Relaxed structures: Pm-3m Pd3Sn(100) on P-421m BaTe3(001)

4 cells of Pd3Sn(100) on 1 of BaTe3(001), with [001] along [100]; the film is strained by −0.2% and −0.2% in the plane and +0.3% along its normal. The learned potential PET-MAD placed the film on the substrate, for up to three pairs of terminations. DFT then relaxed up to 6 Å on each side of the interface, with the rest of the substrate held and the rest of the film rigid, and the same atoms of each slab alone.

The interface (10 Ba, 36 Pd, 12 Sn and 30 Te atoms), relaxed in r2SCAN+rVV10:
88
Lattice="7.9709 0 0 0 7.9709 0 0 0 48" pbc="T T F"
Te 6.367 2.402 7.4
Te 1.576 5.581 7.401
Te 7.957 3.99 9.051
Ba 7.967 0.017 9.485
Ba 3.975 4.002 9.486
Te 3.991 0.011 10.257
Te 2.314 1.675 11.75
Te 5.655 6.306 11.748
Te 6.323 2.346 11.792
Te 1.638 5.632 11.791
Te 0 3.985 13.416
Ba 0 0 13.953
Ba 3.985 3.985 13.953
Te 3.985 0 14.49
Te 2.385 1.601 16.15
Te 6.37 2.385 16.182
Te 1.601 5.586 16.182
Te 5.586 6.37 16.15
Te 0 3.985 17.842
Ba 0 0 18.379
Ba 3.985 3.985 18.379
Te 3.985 0 18.917
Te 2.385 1.601 20.577
Te 6.37 2.385 20.608
Te 1.601 5.586 20.608
Te 5.586 6.37 20.577
Te 0 3.985 22.268
Ba 0 0 22.806
Ba 3.985 3.985 22.806
Te 3.985 0 23.343
Te 2.363 1.615 24.983
Te 1.693 5.681 25.036
Te 5.605 6.344 24.972
Te 6.274 2.29 25.054
Te 0.016 3.978 26.497
Ba 3.966 3.99 27.189
Ba 7.951 7.954 27.19
Te 3.997 7.918 28.652
Te 1.781 2.173 29.083
Te 6.221 5.703 29.085
Pd 4.014 1.938 30.584
Pd 3.983 5.933 30.583
Pd 2.011 7.907 30.58
Pd 5.985 7.937 30.585
Pd 7.883 1.932 30.815
Pd 5.982 3.835 30.816
Pd 2.016 4.037 30.819
Pd 0.115 5.939 30.819
Sn 3.999 3.935 32.644
Sn 0.013 7.922 32.644
Sn 3.998 7.923 32.65
Pd 2.059 1.886 32.706
Pd 5.928 1.879 32.723
Sn 0.012 3.935 32.699
Pd 2.072 5.995 32.724
Pd 5.934 5.983 32.707
Pd 0.008 1.945 34.664
Pd 3.995 1.951 34.709
Pd 2.008 3.941 34.662
Pd 5.99 3.932 34.664
Pd 0.017 5.927 34.663
Pd 4.001 5.92 34.711
Pd 1.995 7.925 34.711
Pd 6.003 7.918 34.709
Sn 0.014 3.935 36.646
Sn 4 3.935 36.646
Sn 0.014 7.92 36.646
Sn 4 7.92 36.646
Pd 2.004 1.944 36.681
Pd 5.99 1.944 36.681
Pd 2.004 5.929 36.681
Pd 5.99 5.929 36.681
Pd 0.017 1.943 38.674
Pd 4.002 1.943 38.674
Pd 2.011 3.936 38.675
Pd 5.997 3.936 38.675
Pd 0.017 5.928 38.674
Pd 4.002 5.928 38.674
Pd 2.011 7.921 38.675
Pd 5.997 7.921 38.675
Pd 2.008 1.945 40.641
Pd 5.993 1.945 40.641
Sn 0.017 3.935 40.608
Sn 4.002 3.935 40.608
Pd 2.008 5.93 40.641
Pd 5.993 5.93 40.641
Sn 0.017 7.921 40.608
Sn 4.002 7.921 40.608

The strained slab of Pm-3m Pd3Sn(100) alone (36 Pd and 12 Sn atoms), relaxed in r2SCAN+rVV10:
48
Lattice="7.9709 0 0 0 7.9709 0 0 0 23.04" pbc="T T F"
Pd 0.012 1.941 6.603
Pd 3.998 1.941 6.603
Pd 2.005 3.934 6.603
Pd 5.99 3.934 6.603
Pd 0.012 5.926 6.603
Pd 3.998 5.926 6.603
Pd 2.005 7.919 6.603
Pd 5.99 7.919 6.603
Sn 0.012 3.934 8.44
Sn 3.998 3.934 8.44
Sn 0.012 7.92 8.44
Sn 3.998 7.92 8.44
Pd 2.005 1.941 8.532
Pd 5.99 1.941 8.532
Pd 2.005 5.927 8.532
Pd 5.99 5.927 8.532
Pd 0.012 1.941 10.499
Pd 3.998 1.941 10.499
Pd 2.005 3.934 10.499
Pd 5.991 3.934 10.499
Pd 0.012 5.927 10.499
Pd 3.998 5.927 10.499
Pd 2.005 7.92 10.499
Pd 5.991 7.92 10.499
Sn 0.014 3.933 12.446
Sn 3.999 3.933 12.446
Sn 0.014 7.919 12.446
Sn 3.999 7.919 12.446
Pd 2.004 1.942 12.481
Pd 5.989 1.942 12.481
Pd 2.004 5.928 12.481
Pd 5.989 5.928 12.481
Pd 0.016 1.941 14.474
Pd 4.002 1.941 14.474
Pd 2.011 3.934 14.476
Pd 5.996 3.934 14.476
Pd 0.016 5.926 14.474
Pd 4.002 5.926 14.474
Pd 2.011 7.92 14.476
Pd 5.996 7.92 14.476
Pd 2.007 1.943 16.442
Pd 5.993 1.943 16.442
Sn 0.017 3.933 16.408
Sn 4.002 3.933 16.408
Pd 2.007 5.928 16.442
Pd 5.993 5.928 16.442
Sn 0.017 7.919 16.408
Sn 4.002 7.919 16.408

The interface (10 Ba, 36 Pd, 12 Sn and 30 Te atoms), relaxed in r2SCAN+rVV10:
88
Lattice="7.9709 0 0 0 7.9709 0 0 0 48" pbc="T T F"
Te 6.367 2.402 7.075
Te 1.576 5.581 7.076
Te 7.957 3.99 8.726
Ba 7.967 0.017 9.16
Ba 3.975 4.002 9.161
Te 3.991 0.011 9.931
Te 2.314 1.675 11.424
Te 5.655 6.306 11.423
Te 6.323 2.346 11.467
Te 1.638 5.632 11.465
Te 0 3.985 13.09
Ba 0 0 13.628
Ba 3.985 3.985 13.628
Te 3.985 0 14.165
Te 2.385 1.601 15.825
Te 5.586 6.37 15.825
Te 6.37 2.385 15.857
Te 1.601 5.586 15.857
Te 0 3.985 17.517
Ba 0 0 18.054
Ba 3.985 3.985 18.054
Te 3.985 0 18.591
Te 2.385 1.601 20.251
Te 6.37 2.385 20.283
Te 1.601 5.586 20.283
Te 5.586 6.37 20.251
Te 0 3.985 21.943
Ba 0 0 22.48
Ba 3.985 3.985 22.48
Te 3.985 0 23.018
Te 2.429 1.636 24.645
Te 6.346 2.285 24.61
Te 1.742 5.64 24.765
Te 5.663 6.364 24.78
Te 0.008 3.938 26.178
Ba 0.141 0.125 26.969
Ba 4.178 3.993 27.04
Te 4.568 7.554 27.192
Te 2.76 1.424 28.905
Te 7.248 5.37 29.038
Pd 3.165 3.392 30.966
Pd 6.95 3.35 30.992
Pd 3.133 7.41 30.986
Pd 6.986 7.4 30.999
Sn 0.942 1.413 31.234
Sn 5.099 1.39 31.229
Sn 1.224 5.381 31.186
Sn 4.998 5.411 31.223
Pd 1.073 3.417 33.042
Pd 7.06 5.392 33.05
Pd 1.069 7.374 33.048
Pd 3.046 1.415 33.078
Pd 7.035 1.411 33.143
Pd 5.053 3.403 33.127
Pd 3.075 5.396 33.132
Pd 5.052 7.391 33.128
Sn 1.056 1.407 35.148
Pd 3.039 3.381 35.062
Pd 7.072 3.434 35.053
Pd 3.044 7.414 35.06
Pd 7.065 7.357 35.054
Sn 5.062 1.414 35.16
Sn 1.08 5.399 35.151
Sn 5.044 5.394 35.153
Pd 3.06 1.413 37.085
Pd 7.045 1.413 37.085
Pd 1.069 3.406 37.083
Pd 5.054 3.406 37.083
Pd 3.06 5.398 37.085
Pd 7.045 5.398 37.085
Pd 1.069 7.391 37.083
Pd 5.054 7.391 37.083
Pd 3.063 3.406 39.047
Pd 7.048 3.406 39.047
Pd 3.063 7.391 39.047
Pd 7.048 7.391 39.047
Sn 1.069 1.413 39.122
Sn 5.055 1.413 39.122
Sn 1.069 5.398 39.122
Sn 5.055 5.398 39.122
Pd 3.062 1.413 40.973
Pd 7.047 1.413 40.973
Pd 1.07 3.404 40.973
Pd 5.056 3.404 40.973
Pd 3.062 5.398 40.973
Pd 7.047 5.398 40.973
Pd 1.07 7.389 40.973
Pd 5.056 7.389 40.973

The strained slab of Pm-3m Pd3Sn(100) alone (36 Pd and 12 Sn atoms), relaxed in r2SCAN+rVV10:
48
Lattice="7.9709 0 0 0 7.9709 0 0 0 23.04" pbc="T T F"
Pd 3.063 3.415 6.572
Pd 7.048 3.412 6.572
Pd 3.063 7.398 6.573
Pd 7.048 7.401 6.573
Sn 1.07 1.421 6.68
Sn 5.055 1.421 6.68
Sn 1.07 5.406 6.68
Sn 5.056 5.406 6.68
Pd 3.063 1.421 8.574
Pd 7.048 1.421 8.576
Pd 1.07 3.414 8.575
Pd 5.056 3.413 8.575
Pd 3.063 5.406 8.576
Pd 7.048 5.406 8.573
Pd 1.07 7.399 8.575
Pd 5.056 7.399 8.575
Pd 3.063 3.413 10.518
Pd 7.048 3.415 10.518
Pd 3.063 7.4 10.518
Pd 7.048 7.398 10.518
Sn 1.069 1.421 10.652
Sn 5.055 1.421 10.652
Sn 1.07 5.406 10.652
Sn 5.055 5.406 10.652
Pd 3.062 1.421 12.557
Pd 7.047 1.421 12.557
Pd 1.07 3.414 12.555
Pd 5.056 3.414 12.555
Pd 3.062 5.406 12.557
Pd 7.047 5.406 12.557
Pd 1.07 7.399 12.555
Pd 5.056 7.399 12.555
Pd 3.064 3.414 14.519
Pd 7.05 3.414 14.519
Pd 3.064 7.399 14.519
Pd 7.05 7.399 14.519
Sn 1.071 1.421 14.594
Sn 5.056 1.421 14.594
Sn 1.071 5.406 14.594
Sn 5.056 5.406 14.594
Pd 3.063 1.421 16.445
Pd 7.049 1.421 16.445
Pd 1.072 3.412 16.445
Pd 5.057 3.412 16.445
Pd 3.063 5.406 16.445
Pd 7.049 5.406 16.445
Pd 1.072 7.397 16.445
Pd 5.057 7.397 16.445
